Relaxed surfaces of SrAl2O4 (P21)

Miller indices refer to the conventional cell with roughly a = 5.2 Å, b = 8.8 Å, c = 8.4 Å, beta = 93.4°. A slab's termination, or an adsorbate's site, needn't be the most stable one. Unless it was free, the lattice is the bulk crystal's, which may come from another functional.

A (10-1) slab with H added as an adsorbate (16 Al, 1 H, 32 O and 8 Sr atoms), relaxed in r2SCAN with the first 38 atoms held:
57
Lattice="8.8083 0 0 0 9.6262 0 0 0 25.5294" pbc="T T F"
O 8.675 8.107 6.375
Al 7.335 8.194 7.48
Al 1.124 8.526 7.536
O 2.315 7.21 7.78
Sr 4.215 8.845 7.761
O 6.404 0.077 7.896
O 2.065 0.417 7.921
O 6.202 6.925 7.908
Sr 8.547 4.193 8.509
O 8.56 8.75 8.738
O 8.625 1.887 8.836
O 6.307 3.976 8.808
Al 7.534 0.602 9.135
Al 5.941 5.643 9.137
Al 1.465 1.48 9.258
Al 2.937 6.533 9.323
O 1.993 3.177 9.73
O 4.333 5.476 9.845
O 3.479 8.073 9.952
O 1.53 5.907 10.139
Sr 4.478 3.012 10.438
O 7.071 6.066 10.457
O 1.581 0.478 10.733
Sr 0.011 7.846 10.752
O 7.261 0.44 10.883
Al 1.571 4.352 10.972
Al 3.053 9.236 11.193
O 4.391 0.705 11.444
O 8.796 3.934 11.585
Al 7.457 5.03 11.836
Al 5.975 0.287 12.058
O 2.857 4.2 12.146
O 5.985 4.162 12.297
Sr 4.415 6.42 12.278
Sr 0.074 1.628 12.592
O 2.667 8.199 12.572
O 5.934 8.358 12.89
O 7.883 6.193 13.077
O 6.449 1.5 13.333
O 8.689 8.713 13.499
Al 5.872 3.169 13.779
Al 7.284 7.664 13.79
Al 3.12 3.964 13.888
Al 1.547 8.369 13.961
O 4.214 2.655 14.143
O 4.12 5.462 14.307
O 2.074 0.366 14.569
Sr 4.505 0.379 14.675
O 6.402 4.178 15.157
O 2.014 4.385 15.192
Sr 8.602 5.229 15.232
O 1.751 7.119 15.159
H 1.565 0.739 15.302
O 6.625 6.999 15.284
Al 5.477 5.669 15.548
Al 2.903 5.891 15.626
O 4.23 6.028 16.725

A (10-1) slab with H added as an adsorbate (16 Al, 1 H, 32 O and 8 Sr atoms, net moment 0.9 μB), relaxed in r2SCAN with the first 38 atoms held:
57
Lattice="8.8083 0 0 0 9.6262 0 0 0 25.5294" pbc="T T F"
O 8.675 8.107 6.375
Al 7.335 8.194 7.48
Al 1.124 8.526 7.536
O 2.315 7.21 7.78
Sr 4.215 8.845 7.761
O 6.404 0.077 7.896
O 2.065 0.417 7.921
O 6.202 6.925 7.908
Sr 8.547 4.193 8.509
O 8.56 8.75 8.738
O 8.625 1.887 8.836
O 6.307 3.976 8.808
Al 7.534 0.602 9.135
Al 5.941 5.643 9.137
Al 1.465 1.48 9.258
Al 2.937 6.533 9.323
O 1.993 3.177 9.73
O 4.333 5.476 9.845
O 3.479 8.073 9.952
O 1.53 5.907 10.139
Sr 4.478 3.012 10.438
O 7.071 6.066 10.457
O 1.581 0.478 10.733
Sr 0.011 7.846 10.752
O 7.261 0.44 10.883
Al 1.571 4.352 10.972
Al 3.053 9.236 11.193
O 4.391 0.705 11.444
O 8.796 3.934 11.585
Al 7.457 5.03 11.836
Al 5.975 0.287 12.058
O 2.857 4.2 12.146
O 5.985 4.162 12.297
Sr 4.415 6.42 12.278
Sr 0.074 1.628 12.592
O 2.667 8.199 12.572
O 5.934 8.358 12.89
O 7.883 6.193 13.077
O 6.424 1.492 13.331
O 8.684 8.715 13.485
Al 5.876 3.173 13.786
Al 7.288 7.66 13.794
Al 3.112 3.975 13.903
Al 1.537 8.378 13.957
O 4.209 2.663 14.142
O 4.116 5.483 14.308
O 2.074 0.378 14.536
Sr 4.488 0.379 14.644
H 1.535 0.845 15.188
O 6.364 4.183 15.179
O 2.049 4.404 15.242
Sr 8.605 5.127 15.19
O 1.756 7.139 15.155
O 6.629 7.008 15.286
Al 5.474 5.691 15.551
Al 2.906 5.922 15.636
O 4.236 6.08 16.727

A (10-1) slab (16 Al, 32 O and 8 Sr atoms), relaxed in r2SCAN with the first 38 atoms held:
56
Lattice="8.8083 0 0 0 9.6262 0 0 0 25.5294" pbc="T T F"
O 8.675 8.107 6.375
Al 7.335 8.194 7.48
Al 1.124 8.526 7.536
O 2.315 7.21 7.78
Sr 4.215 8.845 7.761
O 6.404 0.077 7.896
O 2.065 0.417 7.921
O 6.202 6.925 7.908
Sr 8.547 4.193 8.509
O 8.56 8.75 8.738
O 8.625 1.887 8.836
O 6.307 3.976 8.808
Al 7.534 0.602 9.135
Al 5.941 5.643 9.137
Al 1.465 1.48 9.258
Al 2.937 6.533 9.323
O 1.993 3.177 9.73
O 4.333 5.476 9.845
O 3.479 8.073 9.952
O 1.53 5.907 10.139
Sr 4.478 3.012 10.438
O 7.071 6.066 10.457
O 1.581 0.478 10.733
Sr 0.011 7.846 10.752
O 7.261 0.44 10.883
Al 1.571 4.352 10.972
Al 3.053 9.236 11.193
O 4.391 0.705 11.444
O 8.796 3.934 11.585
Al 7.457 5.03 11.836
Al 5.975 0.287 12.058
O 2.857 4.2 12.146
O 5.985 4.162 12.297
Sr 4.415 6.42 12.278
Sr 0.074 1.628 12.592
O 2.667 8.199 12.572
O 5.934 8.358 12.89
O 7.883 6.193 13.077
O 6.426 1.537 13.311
O 8.629 8.698 13.412
Al 5.858 3.179 13.781
Al 7.262 7.673 13.773
Al 3.113 4.038 13.892
Al 1.505 8.598 13.918
O 1.877 0.657 14.167
O 4.206 2.756 14.189
O 4.139 5.511 14.301
Sr 4.112 0.455 14.502
O 6.454 4.199 15.137
O 1.969 4.549 15.121
O 1.828 7.343 15.155
Sr 8.596 5.411 15.281
O 6.647 6.998 15.292
Al 5.485 5.677 15.539
Al 2.912 6.041 15.572
O 4.228 6.051 16.705
